Relaxed surfaces of Ni5Ta4O15 (P-3)

Miller indices refer to the conventional cell with roughly a = 5.1 Å, c = 22.9 Å. A slab's termination, or an adsorbate's site, needn't be the most stable one. Unless it was free, the lattice is the bulk crystal's, which may come from another functional.

A (0001) slab (10 Ni, 30 O and 8 Ta atoms), relaxed in r2SCAN:
48
Lattice="5.0529 0 0 -2.5265 4.376 0 0 0 37.6695" pbc="T T F"
Ni 2.526 1.459 7.94
O 0.747 1.449 8.434
O -1.645 3.005 8.434
O 0.898 4.299 8.434
Ta 0 0 9.431
Ni 0 2.917 9.605
O 1.65 0.091 10.686
O 4.149 1.383 10.686
O 1.78 2.902 10.686
Ta 2.526 1.459 11.722
O 3.336 0.061 13.013
O 0.911 1.456 13.013
O 3.332 2.859 13.013
Ta 0 0 13.832
Ni 0 2.917 14.272
O -0.717 1.305 15.306
O 1.754 3.102 15.306
O -1.037 4.344 15.306
Ni 2.526 1.459 16.204
Ta 0 0 16.811
O 3.349 0.095 17.654
O 0.934 1.428 17.654
O 3.296 2.853 17.654
Ni 0 2.917 18.682
Ni 2.526 1.459 18.99
O -0.77 1.523 20.017
O 1.592 2.948 20.017
O -0.822 4.281 20.017
Ta 0 0 20.86
Ni 0 2.917 21.467
O 3.564 0.032 22.365
O 0.772 1.273 22.365
O 3.243 3.071 22.365
Ni 2.526 1.459 23.4
Ta 0 0 23.84
O -0.806 1.517 24.658
O 1.616 2.92 24.658
O -0.81 4.315 24.658
Ta 0 2.917 25.95
O 0.746 1.474 26.986
O -1.623 2.993 26.986
O 0.877 4.285 26.986
Ni 2.526 1.459 28.067
Ta 0 0 28.241
O 1.628 0.077 29.238
O 4.172 1.371 29.238
O 1.779 2.927 29.238
Ni 0 2.917 29.731

A (0001) slab with OH added as an adsorbate (1 H, 10 Ni, 31 O and 8 Ta atoms, net moment 1 μB), relaxed in r2SCAN with the first 39 atoms held:
50
Lattice="5.0529 0 0 -2.5265 4.376 0 0 0 37.6695" pbc="T T F"
Ni 2.526 1.459 6.69
O 0.747 1.449 7.184
O -1.645 3.005 7.184
O 0.898 4.299 7.184
Ta 0 0 8.181
Ni 0 2.917 8.355
O 1.65 0.091 9.436
O 4.149 1.383 9.436
O 1.78 2.902 9.436
Ta 2.526 1.459 10.472
O 3.336 0.061 11.763
O 0.911 1.456 11.763
O 3.332 2.859 11.763
Ta 0 0 12.582
Ni 0 2.917 13.022
O -0.717 1.305 14.056
O 1.754 3.102 14.056
O -1.037 4.344 14.056
Ni 2.526 1.459 14.954
Ta 0 0 15.561
O 3.349 0.095 16.404
O 0.934 1.428 16.404
O 3.296 2.853 16.404
Ni 0 2.917 17.432
Ni 2.526 1.459 17.74
O -0.77 1.523 18.767
O 1.592 2.948 18.767
O -0.822 4.281 18.767
Ta 0 0 19.61
Ni 0 2.917 20.217
O 3.564 0.032 21.115
O 0.772 1.273 21.115
O 3.243 3.071 21.115
Ni 2.526 1.459 22.15
Ta 0 0 22.59
O -0.806 1.517 23.408
O 1.616 2.92 23.408
O -0.81 4.315 23.408
Ta 0 2.917 24.7
O 0.756 1.464 25.718
O -1.637 2.999 25.722
O 0.872 4.296 25.729
Ni 2.531 1.468 26.812
Ta 5.048 0.001 26.985
O -0.815 1.469 27.918
O 1.733 2.915 27.945
O 1.637 0.04 27.956
Ni 0.018 2.947 28.706
H 2.631 0.354 30.126
O 0.528 3.861 30.124

A (0001) slab with OH added as an adsorbate (1 H, 10 Ni, 31 O and 8 Ta atoms, net moment 1 μB), relaxed in r2SCAN with the first 39 atoms held:
50
Lattice="5.0529 0 0 -2.5265 4.376 0 0 0 37.6695" pbc="T T F"
Ni 2.526 1.459 6.69
O 0.747 1.449 7.184
O -1.645 3.005 7.184
O 0.898 4.299 7.184
Ta 0 0 8.181
Ni 0 2.917 8.355
O 1.65 0.091 9.436
O 4.149 1.383 9.436
O 1.78 2.902 9.436
Ta 2.526 1.459 10.472
O 3.336 0.061 11.763
O 0.911 1.456 11.763
O 3.332 2.859 11.763
Ta 0 0 12.582
Ni 0 2.917 13.022
O -0.717 1.305 14.056
O 1.754 3.102 14.056
O -1.037 4.344 14.056
Ni 2.526 1.459 14.954
Ta 0 0 15.561
O 3.349 0.095 16.404
O 0.934 1.428 16.404
O 3.296 2.853 16.404
Ni 0 2.917 17.432
Ni 2.526 1.459 17.74
O -0.77 1.523 18.767
O 1.592 2.948 18.767
O -0.822 4.281 18.767
Ta 0 0 19.61
Ni 0 2.917 20.217
O 3.564 0.032 21.115
O 0.772 1.273 21.115
O 3.243 3.071 21.115
Ni 2.526 1.459 22.15
Ta 0 0 22.59
O -0.806 1.517 23.408
O 1.616 2.92 23.408
O -0.81 4.315 23.408
Ta 0 2.917 24.7
O 0.754 1.47 25.727
O -1.634 2.989 25.726
O 0.877 4.298 25.725
Ni 2.523 1.461 26.811
Ta 2.522 4.37 26.987
O 1.655 0.031 27.946
O 4.199 1.418 27.95
O 1.72 2.934 27.95
Ni -0.024 2.915 28.697
O 0.199 2.92 30.452
H -0.628 2.909 30.952

A (0001) slab (10 Ni, 30 O and 8 Ta atoms), relaxed in HSE06+D4 with the first 39 atoms held:
48
Lattice="5.0529 0 0 -2.5265 4.376 0 0 0 37.6695" pbc="T T F"
Ni 2.526 1.459 6.69
O 0.747 1.449 7.184
O -1.645 3.005 7.184
O 0.898 4.299 7.184
Ta 0 0 8.181
Ni 0 2.917 8.355
O 1.65 0.091 9.436
O 4.149 1.383 9.436
O 1.78 2.902 9.436
Ta 2.526 1.459 10.472
O 3.336 0.061 11.763
O 0.911 1.456 11.763
O 3.332 2.859 11.763
Ta 0 0 12.582
Ni 0 2.917 13.022
O -0.717 1.305 14.056
O 1.754 3.102 14.056
O -1.037 4.344 14.056
Ni 2.526 1.459 14.954
Ta 0 0 15.561
O 3.349 0.095 16.404
O 0.934 1.428 16.404
O 3.296 2.853 16.404
Ni 0 2.917 17.432
Ni 2.526 1.459 17.74
O -0.77 1.523 18.767
O 1.592 2.948 18.767
O -0.822 4.281 18.767
Ta 0 0 19.61
Ni 0 2.917 20.217
O 3.564 0.032 21.115
O 0.772 1.273 21.115
O 3.243 3.071 21.115
Ni 2.526 1.459 22.15
Ta 0 0 22.59
O -0.806 1.517 23.408
O 1.616 2.92 23.408
O -0.81 4.315 23.408
Ta 0 2.917 24.7
O 0.735 1.474 25.723
O -1.617 3.003 25.723
O 0.882 4.275 25.723
Ni 2.526 1.459 26.794
Ta 0 0 26.973
O 1.616 0.079 27.967
O 4.176 1.36 27.967
O 1.787 2.937 27.967
Ni 0 2.917 28.453

A (0001) slab with OH added as an adsorbate (1 H, 10 Ni, 31 O and 8 Ta atoms, net moment 1 μB), relaxed in HSE06+D4 with the first 39 atoms held:
50
Lattice="5.0529 0 0 -2.5265 4.376 0 0 0 37.6695" pbc="T T F"
Ni 2.526 1.459 6.69
O 0.747 1.449 7.184
O -1.645 3.005 7.184
O 0.898 4.299 7.184
Ta 0 0 8.181
Ni 0 2.917 8.355
O 1.65 0.091 9.436
O 4.149 1.383 9.436
O 1.78 2.902 9.436
Ta 2.526 1.459 10.472
O 3.336 0.061 11.763
O 0.911 1.456 11.763
O 3.332 2.859 11.763
Ta 0 0 12.582
Ni 0 2.917 13.022
O -0.717 1.305 14.056
O 1.754 3.102 14.056
O -1.037 4.344 14.056
Ni 2.526 1.459 14.954
Ta 0 0 15.561
O 3.349 0.095 16.404
O 0.934 1.428 16.404
O 3.296 2.853 16.404
Ni 0 2.917 17.432
Ni 2.526 1.459 17.74
O -0.77 1.523 18.767
O 1.592 2.948 18.767
O -0.822 4.281 18.767
Ta 0 0 19.61
Ni 0 2.917 20.217
O 3.564 0.032 21.115
O 0.772 1.273 21.115
O 3.243 3.071 21.115
Ni 2.526 1.459 22.15
Ta 0 0 22.59
O -0.806 1.517 23.408
O 1.616 2.92 23.408
O -0.81 4.315 23.408
Ta 0 2.917 24.7
O 0.74 1.47 25.715
O -1.629 3.002 25.714
O 0.885 4.288 25.713
Ni 2.524 1.46 26.79
Ta 2.522 4.37 26.967
O 1.645 0.015 27.927
O 4.219 1.416 27.931
O 1.714 2.95 27.932
Ni -0.019 2.916 28.67
O 0.168 2.919 30.418
H -0.658 2.891 30.911
